Relaxed point defects in Zr2AlC (P63/mmc)

Each is one defect in a periodic cell, named by the atoms that it adds and removes. Nearby atoms may have rearranged, and its site needn't be the most stable one. Unless it was free, the lattice is the bulk crystal's, which may come from another functional.

O in place of one C atom (Al18C17OZr36), relaxed in r2SCAN:
72
Lattice="-9.9555 0 0 4.9778 -8.6218 0 0 0 14.5832" pbc="T T T"
O -4.974 -8.62 0.001
C -1.668 -8.619 0
C 1.677 -8.62 0.001
C -6.626 -5.757 0.002
C -3.321 -5.757 0
C -8.299 -2.86 0.002
C -4.974 -2.872 0.004
C -1.649 -2.86 0.001
Zr -3.302 -7.654 1.268
Zr 0.004 -7.663 1.265
Zr 3.31 -7.655 1.268
Zr -4.974 -4.786 1.271
Zr -1.656 -4.787 1.265
Zr 1.664 -4.787 1.265
Zr -6.631 -1.914 1.271
Zr -3.317 -1.915 1.27
Zr 0.003 -1.928 1.268
Al -4.972 -6.725 3.638
Al -1.681 -6.718 3.636
Al 1.688 -6.72 3.636
Al -6.632 -3.829 3.647
Al -3.315 -3.83 3.647
Al 0.002 -3.801 3.636
Al -4.974 -0.956 3.647
Al -8.309 -0.943 3.638
Al -1.639 -0.947 3.638
Zr -3.317 -7.663 6.027
Zr 0.003 -7.662 6.026
Zr 3.323 -7.663 6.027
Zr -4.975 -4.789 6.026
Zr -1.656 -4.788 6.026
Zr 1.662 -4.788 6.025
Zr -6.635 -1.914 6.026
Zr -3.315 -1.914 6.027
Zr 0.003 -1.913 6.027
C -4.975 -8.62 7.292
C -1.656 -8.62 7.293
C 1.661 -8.62 7.293
C -6.635 -5.746 7.292
C -3.315 -5.746 7.293
C 0.003 -5.746 7.291
C -8.293 -2.873 7.292
C -4.975 -2.872 7.295
C -1.657 -2.873 7.293
Zr -4.975 -6.705 8.559
Zr -1.657 -6.705 8.56
Zr 1.663 -6.705 8.56
Zr -6.634 -3.83 8.56
Zr -3.316 -3.83 8.561
Zr 0.003 -3.829 8.56
Zr -8.295 -0.956 8.559
Zr -4.975 -0.956 8.561
Zr -1.655 -0.955 8.559
Al -3.334 -7.673 10.948
Al 0.003 -7.659 10.939
Al 3.34 -7.671 10.948
Al -4.976 -4.818 10.95
Al -1.654 -4.79 10.939
Al 1.662 -4.788 10.939
Al -6.66 -1.9 10.95
Al -3.288 -1.899 10.95
Al 0.005 -1.894 10.948
Zr -4.974 -6.69 13.318
Zr -1.654 -6.703 13.315
Zr 1.662 -6.702 13.315
Zr -6.634 -3.83 13.321
Zr -3.314 -3.83 13.32
Zr 0.004 -3.832 13.315
Zr -8.281 -0.963 13.318
Zr -4.974 -0.955 13.32
Zr -1.667 -0.963 13.318
C 0.004 -5.745 14.581

S in place of one C atom (Al18C17SZr36), relaxed in r2SCAN:
72
Lattice="-9.9555 0 0 4.9778 -8.6218 0 0 0 14.5832" pbc="T T T"
S -4.974 -8.62 0.002
C -1.653 -8.619 0
C 1.662 -8.619 0.001
C -6.633 -5.744 0.002
C -3.313 -5.744 0
C -8.291 -2.873 0.002
C -4.974 -2.872 0.016
C -1.656 -2.873 0.001
Zr 0.004 -7.658 1.264
Zr -3.205 -7.598 1.343
Zr 3.213 -7.598 1.344
Zr -4.973 -4.773 1.274
Zr -1.652 -4.789 1.264
Zr 1.661 -4.789 1.264
Zr 0.004 -2.04 1.344
Zr -6.62 -1.921 1.274
Zr -3.327 -1.921 1.274
Al -6.643 -3.835 3.647
Al -3.304 -3.837 3.647
Al -4.975 -0.943 3.647
Al -4.971 -6.675 3.655
Al -1.605 -6.675 3.667
Al 1.611 -6.676 3.668
Al 0.002 -3.889 3.668
Al -8.266 -0.967 3.655
Al -1.683 -0.972 3.655
Zr -3.316 -7.663 6.018
Zr 0.003 -7.663 6.034
Zr 3.322 -7.663 6.018
Zr -4.975 -4.79 6.029
Zr -1.657 -4.788 6.034
Zr 1.662 -4.788 6.034
Zr -6.635 -1.914 6.029
Zr -3.315 -1.914 6.029
Zr 0.003 -1.914 6.018
C -4.975 -8.62 7.292
C -1.661 -8.62 7.293
C 1.666 -8.62 7.293
C -6.632 -5.75 7.292
C -3.318 -5.75 7.293
C 0.003 -5.746 7.299
C -8.296 -2.869 7.292
C -4.975 -2.873 7.286
C -1.655 -2.869 7.293
Zr -4.975 -6.705 8.568
Zr -1.658 -6.705 8.556
Zr 1.663 -6.705 8.556
Zr -6.634 -3.83 8.551
Zr -3.316 -3.83 8.551
Zr 0.003 -3.829 8.556
Zr -8.294 -0.956 8.568
Zr -4.975 -0.956 8.551
Zr -1.656 -0.956 8.568
Al 0.004 -7.675 10.939
Al -3.291 -7.648 10.931
Al 3.296 -7.645 10.931
Al -1.667 -4.781 10.939
Al 1.673 -4.782 10.939
Al -4.976 -4.728 10.918
Al -6.583 -1.945 10.918
Al -3.365 -1.943 10.918
Al 0.005 -1.944 10.931
Zr -4.974 -6.578 13.242
Zr -8.183 -1.019 13.242
Zr -1.764 -1.019 13.242
Zr -1.642 -6.696 13.312
Zr 1.651 -6.696 13.312
Zr -6.63 -3.828 13.322
Zr -3.317 -3.828 13.322
Zr 0.005 -3.845 13.312
Zr -4.973 -0.959 13.322
C 0.004 -5.745 14.57

H in place of one C atom (Al18C17HZr36), relaxed in r2SCAN:
72
Lattice="-9.9555 0 0 4.9778 -8.6218 0 0 0 14.5832" pbc="T T T"
H -4.975 -8.62 0.001
C -1.662 -8.62 0.001
C 1.668 -8.62 0.001
C -6.631 -5.751 0.001
C -3.318 -5.751 0.002
C 0.003 -5.746 0.004
C -8.296 -2.867 0.001
C -1.653 -2.867 0.001
Zr 0.003 -7.667 1.263
Zr -3.263 -7.632 1.305
Zr 3.27 -7.632 1.305
Zr -4.974 -4.798 1.264
Zr -1.66 -4.785 1.263
Zr 1.667 -4.785 1.264
Zr 0.003 -1.974 1.305
Zr -6.642 -1.909 1.263
Zr -3.306 -1.909 1.263
Al -4.974 -6.705 3.649
Al -1.704 -6.732 3.644
Al 1.71 -6.732 3.645
Al -6.622 -3.823 3.641
Al -3.325 -3.824 3.641
Al 0.003 -3.775 3.645
Al -8.294 -0.955 3.649
Al -4.974 -0.968 3.641
Al -1.655 -0.955 3.649
Zr -3.316 -7.663 6.028
Zr 0.004 -7.664 6.021
Zr 3.324 -7.663 6.028
Zr -4.974 -4.787 6.033
Zr -1.658 -4.787 6.021
Zr 1.665 -4.787 6.021
Zr -6.633 -1.914 6.033
Zr -3.316 -1.914 6.032
Zr 0.004 -1.912 6.028
C -4.974 -8.62 7.293
C -1.654 -8.62 7.293
C 1.661 -8.62 7.293
C -6.634 -5.745 7.293
C -3.314 -5.745 7.293
C 0.004 -5.746 7.282
C -8.292 -2.873 7.293
C -4.974 -2.872 7.303
C -1.656 -2.873 7.293
Zr -4.974 -6.706 8.558
Zr -1.655 -6.703 8.553
Zr 1.662 -6.703 8.553
Zr -6.636 -3.831 8.565
Zr -3.313 -3.831 8.565
Zr 0.004 -3.831 8.553
Zr -8.294 -0.955 8.558
Zr -4.974 -0.954 8.565
Zr -1.654 -0.955 8.558
Al -3.317 -7.663 10.937
Al 3.324 -7.663 10.937
Al 0.004 -7.649 10.945
Al -4.975 -4.843 10.941
Al -1.644 -4.794 10.945
Al 1.651 -4.795 10.945
Al -6.681 -1.887 10.941
Al -3.267 -1.886 10.941
Al 0.003 -1.912 10.937
Zr -1.665 -6.709 13.322
Zr 1.671 -6.709 13.322
Zr -4.974 -6.644 13.281
Zr -6.638 -3.833 13.322
Zr -3.311 -3.833 13.322
Zr 0.003 -3.82 13.322
Zr -8.241 -0.986 13.281
Zr -4.974 -0.951 13.322
Zr -1.708 -0.986 13.281
C -4.974 -2.872 14.582

Se in place of one C atom (Al18C17SeZr36), relaxed in r2SCAN:
72
Lattice="-9.9555 0 0 4.9778 -8.6218 0 0 0 14.5832" pbc="T T T"
Se -4.974 -8.62 0.001
C -1.651 -8.62 0
C 1.659 -8.62 0.002
C -6.635 -5.742 0.002
C -3.313 -5.742 0
C -8.29 -2.876 0.002
C -4.974 -2.872 0.026
C -1.658 -2.875 0.001
Zr 0.003 -7.656 1.262
Zr -4.974 -4.774 1.276
Zr -1.65 -4.791 1.262
Zr 1.658 -4.791 1.262
Zr -6.621 -1.921 1.276
Zr -3.327 -1.921 1.276
Zr -3.159 -7.572 1.38
Zr 3.166 -7.572 1.381
Zr 0.003 -2.094 1.381
Al -6.651 -3.84 3.645
Al -3.297 -3.84 3.646
Al -4.974 -0.935 3.646
Al -4.97 -6.676 3.66
Al -1.572 -6.656 3.682
Al 1.575 -6.654 3.682
Al 0.003 -3.93 3.682
Al -8.267 -0.966 3.66
Al -1.683 -0.972 3.66
Zr -3.315 -7.662 6.016
Zr 0.003 -7.661 6.04
Zr 3.322 -7.662 6.015
Zr -4.974 -4.791 6.027
Zr -1.656 -4.788 6.04
Zr 1.662 -4.788 6.04
Zr -6.636 -1.912 6.027
Zr -3.313 -1.913 6.027
Zr 0.003 -1.914 6.015
C -4.975 -8.62 7.293
C -1.662 -8.62 7.294
C 1.668 -8.62 7.293
C -6.631 -5.751 7.292
C -3.318 -5.751 7.293
C 0.003 -5.746 7.307
C -8.296 -2.867 7.292
C -4.975 -2.872 7.278
C -1.653 -2.867 7.293
Zr -6.633 -3.83 8.545
Zr -3.316 -3.83 8.545
Zr -4.974 -0.957 8.545
Zr -4.975 -6.704 8.57
Zr -1.658 -6.705 8.559
Zr 1.665 -6.705 8.558
Zr 0.003 -3.827 8.558
Zr -8.293 -0.956 8.57
Zr -1.656 -0.956 8.571
Al 0.006 -7.685 10.94
Al -3.292 -7.648 10.926
Al 3.296 -7.645 10.925
Al -1.675 -4.774 10.94
Al 1.682 -4.777 10.94
Al -4.974 -4.688 10.904
Al -6.547 -1.964 10.904
Al -3.403 -1.965 10.904
Al 0.005 -1.945 10.925
Zr -4.974 -6.524 13.205
Zr -8.137 -1.046 13.205
Zr -1.812 -1.046 13.205
Zr -1.643 -6.696 13.31
Zr 1.651 -6.696 13.31
Zr -6.628 -3.827 13.324
Zr -3.32 -3.826 13.324
Zr 0.004 -3.844 13.31
Zr -4.974 -0.962 13.324
C 0.004 -5.746 14.56

B in place of one C atom (Al18BC17Zr36), relaxed in r2SCAN:
72
Lattice="-9.9555 0 0 4.9778 -8.6218 0 0 0 14.5832" pbc="T T T"
C -3.314 -5.74 0
C 3.314 -5.74 0
C -4.978 -2.874 0.006
C -1.664 -2.882 0
C 1.664 -2.882 0
C -6.628 0 0
C -3.328 0 0
B 0 0 0
Zr 0 -7.662 1.262
Zr -3.286 -7.645 1.285
Zr 3.286 -7.645 1.285
Zr -4.978 -4.79 1.262
Zr -1.658 -4.791 1.262
Zr 1.658 -4.791 1.262
Zr 0 -1.954 1.285
Zr -6.637 -1.916 1.262
Zr -3.318 -1.916 1.262
Al -6.639 -3.833 3.644
Al -3.316 -3.833 3.644
Al -4.978 -0.955 3.644
Al -4.978 -6.69 3.653
Al -1.641 -6.695 3.655
Al 1.641 -6.695 3.655
Al 0 -3.853 3.655
Al -8.283 -0.966 3.653
Al -1.673 -0.966 3.653
Zr -3.318 -7.664 6.026
Zr 0 -7.664 6.029
Zr 3.318 -7.664 6.026
Zr -4.978 -4.789 6.03
Zr -1.66 -4.79 6.029
Zr 1.66 -4.79 6.029
Zr -6.637 -1.916 6.03
Zr -3.319 -1.916 6.03
Zr 0 -1.916 6.026
C -3.319 -5.749 7.292
C 0 -5.748 7.293
C 3.319 -5.749 7.292
C -4.978 -2.874 7.29
C -1.659 -2.873 7.292
C 1.659 -2.873 7.292
C -6.638 0 7.292
C -3.317 0 7.292
C 0 0 7.292
Zr -4.978 -6.705 8.557
Zr -1.659 -6.706 8.553
Zr 1.659 -6.706 8.553
Zr -6.637 -3.832 8.554
Zr -3.318 -3.832 8.554
Zr 0 -3.832 8.553
Zr -8.296 -0.958 8.557
Zr -4.978 -0.957 8.554
Zr -1.66 -0.958 8.557
Al -3.305 -7.656 10.93
Al 0 -7.666 10.939
Al 3.305 -7.656 10.93
Al -4.978 -4.769 10.928
Al -1.662 -4.789 10.939
Al 1.662 -4.789 10.939
Al -6.619 -1.927 10.928
Al -3.337 -1.927 10.928
Al 0 -1.932 10.93
Zr -4.978 -6.668 13.298
Zr -1.66 -6.706 13.321
Zr 1.66 -6.706 13.321
Zr -6.636 -3.831 13.321
Zr -3.32 -3.831 13.321
Zr 0 -3.832 13.321
Zr -8.263 -0.977 13.298
Zr -4.978 -0.96 13.321
Zr -1.692 -0.977 13.298
C 0 -5.748 14.578
